Relaxed crystal structures

GdZr2N3 (P-3m1), relaxed in r2SCAN:
{"group": "P-3m1", "cell": {"a": 3.306, "c": 8.215}, "sites": [["Gd", "1a", 0, 0, 0], ["Zr", "2d", "1/3", "2/3", 0.6609], ["N", "2d", "1/3", "2/3", 0.1877], ["N", "1b", 0, 0, 0.5]]}

Sc2HfZr6N9 (P-31m), relaxed in r2SCAN:
{"group": "P-31m", "cell": {"a": 5.583, "c": 7.898}, "sites": [["Hf", "1a", 0, 0, 0], ["Sc", "2c", "1/3", "2/3", 0], ["Zr", "6k", 0.3372, 0, 0.3336], ["N", "6k", 0.6694, 0, 0.1623], ["N", "1b", 0, 0, 0.5], ["N", "2d", "1/3", "2/3", 0.5]]}

SmZr2N3 (P63mc), relaxed in r2SCAN:
{"group": "P6_3mc", "cell": {"a": 3.312, "c": 16.66}, "sites": [["Zr", "2a", 0, 0, 0], ["N", "2b", "1/3", "2/3", 0.0791], ["Sm", "2b", "1/3", "2/3", 0.6682], ["N", "2a", 0, 0, 0.2661], ["Zr", "2b", "1/3", "2/3", 0.3421], ["N", "2b", "1/3", "2/3", 0.9142]]}

SmZr2N3 (C2/m), relaxed in r2SCAN:
{"group": "C2/m", "cell": {"a": 5.773, "b": 9.994, "c": 5.816, "beta": 109.37}, "sites": [["Sm", "4g", 0, 0.1668, 0], ["Zr", "2b", 0, 0.5, 0], ["Zr", "2c", 0, 0, 0.5], ["Zr", "4h", 0, 0.3348, 0.5], ["N", "4i", 0.2706, 0, 0.2721], ["N", "8j", 0.2497, 0.3401, 0.27]]}
